Relaxed surfaces of SnCrAsO6 (P312)

Miller indices refer to the conventional cell with roughly a = 4.9 Å, c = 4.4 Å. A slab's termination, or an adsorbate's site, needn't be the most stable one. Unless it was free, the lattice is the bulk crystal's, which may come from another functional.

A (11-20) slab with H added as an adsorbate (6 As, 6 Cr, 1 H, 36 O and 6 Sn atoms, net moment 1 μB), relaxed in r2SCAN+U with the first 18 atoms held:
55
Lattice="8.5066 0 0 0 8.8095 0 0 0 21.0468" pbc="T T F"
O 8.344 2.932 5.867
O 2.743 3.463 5.92
O 8.344 7.337 5.866
O 2.741 7.868 5.921
O 5.789 3.305 6.004
O 5.789 7.71 6.004
Cr 1.434 2.328 6.754
As 7.044 2.412 6.847
Cr 1.433 6.732 6.753
As 7.044 6.816 6.846
Sn 4.228 4.263 6.905
Sn 4.227 8.669 6.904
O 5.767 1.243 7.519
O 8.445 1.178 7.547
O 5.766 5.647 7.519
O 8.442 5.582 7.545
O 2.834 1.28 7.698
O 2.832 5.684 7.699
O 7.037 3.282 8.389
O 7.06 7.689 8.393
O 1.542 3.238 8.454
O 1.547 7.623 8.458
O 4.186 3.251 8.666
O 4.206 7.67 8.668
Sn 0.063 0.032 9.289
As 2.789 2.181 9.304
Cr 5.669 2.211 9.268
Sn 0.046 4.405 9.26
As 2.832 6.608 9.262
Cr 5.693 6.605 9.257
O 4.202 1.152 9.894
O 4.204 5.569 9.885
O 1.569 1.14 10.083
O 7.055 5.535 10.145
O 1.563 5.585 10.105
O 7.035 1.137 10.198
O 2.843 3.133 10.875
O 2.844 7.543 10.874
O 5.734 3.182 11.03
O 8.385 3.287 10.992
O 5.804 7.557 10.995
O 8.447 7.635 11.039
Sn 4.298 0.058 11.543
Sn 4.214 4.555 11.622
As 6.999 2.05 11.723
As 7.074 6.38 11.693
Cr 1.438 6.472 11.804
Cr 1.347 2.332 11.976
O 5.698 1.114 12.532
O 5.789 5.528 12.532
O 2.763 5.376 12.65
O 2.821 0.835 12.743
O 8.365 5.836 12.679
O 8.196 1.69 12.854
H 3.216 1.094 13.586

A (11-20) slab with H added as an adsorbate (6 As, 6 Cr, 1 H, 36 O and 6 Sn atoms, net moment 1 μB), relaxed in r2SCAN+U with the first 18 atoms held:
55
Lattice="8.5066 0 0 0 8.8095 0 0 0 21.0468" pbc="T T F"
O 8.344 2.932 5.867
O 2.743 3.463 5.92
O 8.344 7.337 5.866
O 2.741 7.868 5.921
O 5.789 3.305 6.004
O 5.789 7.71 6.004
Cr 1.434 2.328 6.754
As 7.044 2.412 6.847
Cr 1.433 6.732 6.753
As 7.044 6.816 6.846
Sn 4.228 4.263 6.905
Sn 4.227 8.669 6.904
O 5.767 1.243 7.519
O 8.445 1.178 7.547
O 5.766 5.647 7.519
O 8.442 5.582 7.545
O 2.834 1.28 7.698
O 2.832 5.684 7.699
O 1.554 3.229 8.447
O 7.043 3.262 8.401
O 1.545 7.648 8.433
O 7.058 7.692 8.388
O 4.215 3.241 8.659
O 4.204 7.68 8.665
Sn 0.053 4.43 9.211
Sn 0.056 0.014 9.297
As 2.847 2.194 9.291
Cr 5.671 2.169 9.293
As 2.829 6.621 9.258
Cr 5.695 6.625 9.277
O 4.202 5.585 9.895
O 4.187 1.148 9.988
O 1.533 1.227 10.135
O 7.056 5.515 10.129
O 1.546 5.566 10.065
O 7.068 1.17 10.24
O 2.842 3.189 10.827
O 2.744 7.54 10.813
O 5.763 3.187 10.998
O 8.451 3.348 10.99
O 5.854 7.555 11.026
O 8.477 7.641 10.992
As 7.155 2.228 11.649
Sn 4.203 4.576 11.638
As 7.03 6.373 11.679
Sn 4.076 0.071 11.792
Cr 1.46 2.203 11.82
Cr 1.4 6.467 11.754
O 5.793 5.454 12.534
O 2.709 5.352 12.626
O 2.696 1.154 12.704
O 5.855 1.423 12.705
O 8.356 1.627 12.712
O 8.322 5.884 12.68
H 6.339 0.946 13.397

A (11-20) slab with H added as an adsorbate (6 As, 6 Cr, 1 H, 36 O and 6 Sn atoms, net moment 1 μB), relaxed in r2SCAN+U with the first 18 atoms held:
55
Lattice="8.5066 0 0 0 8.8095 0 0 0 21.0468" pbc="T T F"
O 8.344 2.932 5.867
O 2.743 3.463 5.92
O 8.344 7.337 5.866
O 2.741 7.868 5.921
O 5.789 3.305 6.004
O 5.789 7.71 6.004
Cr 1.434 2.328 6.754
As 7.044 2.412 6.847
Cr 1.433 6.732 6.753
As 7.044 6.816 6.846
Sn 4.228 4.263 6.905
Sn 4.227 8.669 6.904
O 5.767 1.243 7.519
O 8.445 1.178 7.547
O 5.766 5.647 7.519
O 8.442 5.582 7.545
O 2.834 1.28 7.698
O 2.832 5.684 7.699
O 1.557 3.227 8.445
O 7.057 3.278 8.402
O 7.045 7.685 8.396
O 1.528 7.639 8.459
O 4.216 3.242 8.648
O 4.197 7.664 8.657
Sn 0.067 4.417 9.237
Sn 0.009 0.036 9.307
As 2.851 2.198 9.269
Cr 5.693 2.203 9.319
As 2.822 6.611 9.259
Cr 5.676 6.596 9.259
O 4.219 1.127 9.9
O 4.188 5.564 9.874
O 1.57 1.158 10.089
O 7.039 5.492 10.145
O 1.554 5.571 10.084
O 7.09 1.231 10.283
O 2.84 3.121 10.824
O 2.809 7.514 10.847
O 5.634 3.164 11.031
O 0.075 3.306 11.019
O 5.788 7.576 10.974
O 8.426 7.6 11.003
Sn 4.21 0.052 11.605
Sn 4.222 4.543 11.617
As 7.055 6.382 11.673
Cr 1.511 2.029 11.796
As 7.245 2.263 11.791
Cr 1.427 6.446 11.791
O 5.772 5.562 12.53
O 2.802 0.947 12.615
O 0.006 1.318 12.623
O 2.745 5.338 12.622
O 5.702 0.907 12.732
O 8.34 5.837 12.669
H 6.271 0.291 13.214

A (11-20) slab with H added as an adsorbate (6 As, 6 Cr, 1 H, 36 O and 6 Sn atoms, net moment 1 μB), relaxed in r2SCAN+U with the first 18 atoms held:
55
Lattice="8.5066 0 0 0 8.8095 0 0 0 21.0468" pbc="T T F"
O 8.344 2.932 5.867
O 2.743 3.463 5.92
O 8.344 7.337 5.866
O 2.741 7.868 5.921
O 5.789 3.305 6.004
O 5.789 7.71 6.004
Cr 1.434 2.328 6.754
As 7.044 2.412 6.847
Cr 1.433 6.732 6.753
As 7.044 6.816 6.846
Sn 4.228 4.263 6.905
Sn 4.227 8.669 6.904
O 5.767 1.243 7.519
O 8.445 1.178 7.547
O 5.766 5.647 7.519
O 8.442 5.582 7.545
O 2.834 1.28 7.698
O 2.832 5.684 7.699
O 1.555 3.237 8.436
O 7.051 3.281 8.398
O 1.555 7.655 8.44
O 7.048 7.677 8.404
O 4.196 3.254 8.645
O 4.222 7.662 8.663
As 2.84 2.202 9.25
Sn 0.027 0.036 9.276
Cr 5.677 2.211 9.296
Sn 0.062 4.388 9.287
As 2.832 6.624 9.257
Cr 5.692 6.59 9.28
O 4.195 1.142 9.89
O 4.192 5.559 9.885
O 1.569 1.179 10.065
O 1.537 5.616 10.083
O 7.026 1.187 10.225
O 7.06 5.521 10.197
O 2.793 3.14 10.812
O 2.844 7.53 10.852
O 5.609 3.179 10.977
O 0.02 3.272 11.047
O 0.019 7.773 11.026
O 5.776 7.49 11.079
Sn 4.212 0.127 11.641
Sn 4.141 4.517 11.612
Cr 1.474 2.062 11.752
As 6.968 2.058 11.822
As 6.919 6.272 11.78
Cr 1.412 6.522 11.769
H 8.432 0.156 12.075
O 8.457 1.081 12.505
O 2.741 0.952 12.62
O 5.762 0.993 12.586
O 2.685 5.349 12.611
O 5.719 5.383 12.614
O 8.291 5.964 12.713

A (11-20) slab with H added as an adsorbate (6 As, 6 Cr, 1 H, 36 O and 6 Sn atoms, net moment 1 μB), relaxed in r2SCAN+U with the first 18 atoms held:
55
Lattice="8.5066 0 0 0 8.8095 0 0 0 21.0468" pbc="T T F"
O 8.344 2.932 5.867
O 2.743 3.463 5.92
O 8.344 7.337 5.866
O 2.741 7.868 5.921
O 5.789 3.305 6.004
O 5.789 7.71 6.004
Cr 1.434 2.328 6.754
As 7.044 2.412 6.847
Cr 1.433 6.732 6.753
As 7.044 6.816 6.846
Sn 4.228 4.263 6.905
Sn 4.227 8.669 6.904
O 5.767 1.243 7.519
O 8.445 1.178 7.547
O 5.766 5.647 7.519
O 8.442 5.582 7.545
O 2.834 1.28 7.698
O 2.832 5.684 7.699
O 1.56 3.231 8.434
O 7.055 3.275 8.399
O 7.048 7.682 8.393
O 1.536 7.652 8.461
O 4.209 3.253 8.651
O 4.206 7.67 8.664
Sn 8.504 0.039 9.313
As 2.839 2.21 9.264
Cr 5.69 2.22 9.32
Sn 0.067 4.408 9.255
As 2.825 6.621 9.254
Cr 5.689 6.583 9.251
O 4.198 1.141 9.89
O 4.188 5.576 9.876
O 1.557 1.163 10.105
O 7.043 5.492 10.149
O 1.571 5.598 10.083
O 7.035 1.186 10.288
O 2.809 3.133 10.817
O 2.833 7.541 10.874
O 5.825 7.551 10.943
O 5.591 3.16 11.037
O 0.063 3.35 10.997
O 8.441 7.598 11.012
Sn 4.304 0.016 11.53
Sn 4.222 4.551 11.608
Cr 1.325 2.188 11.701
As 7.069 6.369 11.683
Cr 1.433 6.447 11.795
As 6.956 1.989 11.949
O 5.769 5.577 12.535
O 2.788 0.893 12.624
O 5.691 0.926 12.649
O 8.475 1.347 12.627
O 2.747 5.323 12.632
O 8.358 5.832 12.676
H 3.128 1.176 13.481

A (11-20) slab with H added as an adsorbate (6 As, 6 Cr, 1 H, 36 O and 6 Sn atoms, net moment 1 μB), relaxed in r2SCAN+U with the first 18 atoms held:
55
Lattice="8.5066 0 0 0 8.8095 0 0 0 21.0468" pbc="T T F"
O 8.344 2.932 5.867
O 2.743 3.463 5.92
O 8.344 7.337 5.866
O 2.741 7.868 5.921
O 5.789 3.305 6.004
O 5.789 7.71 6.004
Cr 1.434 2.328 6.754
As 7.044 2.412 6.847
Cr 1.433 6.732 6.753
As 7.044 6.816 6.846
Sn 4.228 4.263 6.905
Sn 4.227 8.669 6.904
O 5.767 1.243 7.519
O 8.445 1.178 7.547
O 5.766 5.647 7.519
O 8.442 5.582 7.545
O 2.834 1.28 7.698
O 2.832 5.684 7.699
O 1.558 3.239 8.422
O 7.051 3.269 8.402
O 1.557 7.657 8.443
O 7.061 7.659 8.422
O 4.196 3.249 8.647
O 4.234 7.654 8.674
Sn 0.026 0.075 9.228
As 2.835 2.196 9.249
Cr 5.67 2.198 9.311
Sn 0.065 4.374 9.286
As 2.839 6.623 9.262
Cr 5.7 6.571 9.309
O 4.181 1.125 9.89
O 4.186 5.548 9.904
O 1.557 1.178 10.045
O 1.521 5.634 10.078
O 7.016 1.147 10.232
O 7.049 5.479 10.232
O 2.749 3.127 10.787
O 2.862 7.5 10.887
O 5.562 3.138 11.004
O 0.044 3.309 11.04
O 0.128 7.839 10.99
O 5.806 7.396 11.163
Sn 4.084 4.431 11.6
Sn 4.165 0.15 11.669
Cr 1.38 2.058 11.738
H 8.483 8.543 11.684
Cr 1.432 6.478 11.788
As 6.973 1.971 11.887
As 6.795 6.099 11.854
O 8.449 1.146 12.506
O 5.74 0.918 12.614
O 2.713 1.017 12.622
O 2.641 5.293 12.611
O 5.636 5.231 12.711
O 8.22 6.026 12.717

A (11-20) slab (6 As, 6 Cr, 36 O and 6 Sn atoms), relaxed in r2SCAN+U with the first 18 atoms held:
54
Lattice="8.5066 0 0 0 8.8095 0 0 0 21.0468" pbc="T T F"
O 8.344 2.932 5.867
O 2.743 3.463 5.92
O 8.344 7.337 5.866
O 2.741 7.868 5.921
O 5.789 3.305 6.004
O 5.789 7.71 6.004
Cr 1.434 2.328 6.754
As 7.044 2.412 6.847
Cr 1.433 6.732 6.753
As 7.044 6.816 6.846
Sn 4.228 4.263 6.905
Sn 4.227 8.669 6.904
O 5.767 1.243 7.519
O 8.445 1.178 7.547
O 5.766 5.647 7.519
O 8.442 5.582 7.545
O 2.834 1.28 7.698
O 2.832 5.684 7.699
O 1.551 3.234 8.45
O 7.046 3.282 8.39
O 1.55 7.638 8.45
O 7.046 7.686 8.388
O 4.205 3.258 8.658
O 4.205 7.663 8.657
Sn 0.046 0.002 9.273
As 2.835 2.204 9.272
Cr 5.682 2.204 9.273
Sn 0.046 4.408 9.272
As 2.835 6.609 9.272
Cr 5.682 6.609 9.272
O 4.206 1.149 9.887
O 4.205 5.554 9.887
O 1.55 1.176 10.095
O 1.55 5.581 10.094
O 7.048 1.129 10.158
O 7.047 5.534 10.156
O 2.834 3.131 10.843
O 2.834 7.533 10.846
O 5.766 3.167 11.027
O 8.444 3.234 11.001
O 5.767 7.574 11.023
O 8.443 7.638 11.002
Sn 4.23 0.146 11.64
Sn 4.23 4.55 11.64
As 7.048 1.999 11.7
As 7.047 6.406 11.698
Cr 1.437 2.084 11.791
Cr 1.435 6.484 11.792
O 5.793 1.106 12.541
O 5.788 5.517 12.54
O 2.744 0.948 12.622
O 2.74 5.344 12.622
O 8.348 1.477 12.679
O 8.346 5.879 12.677
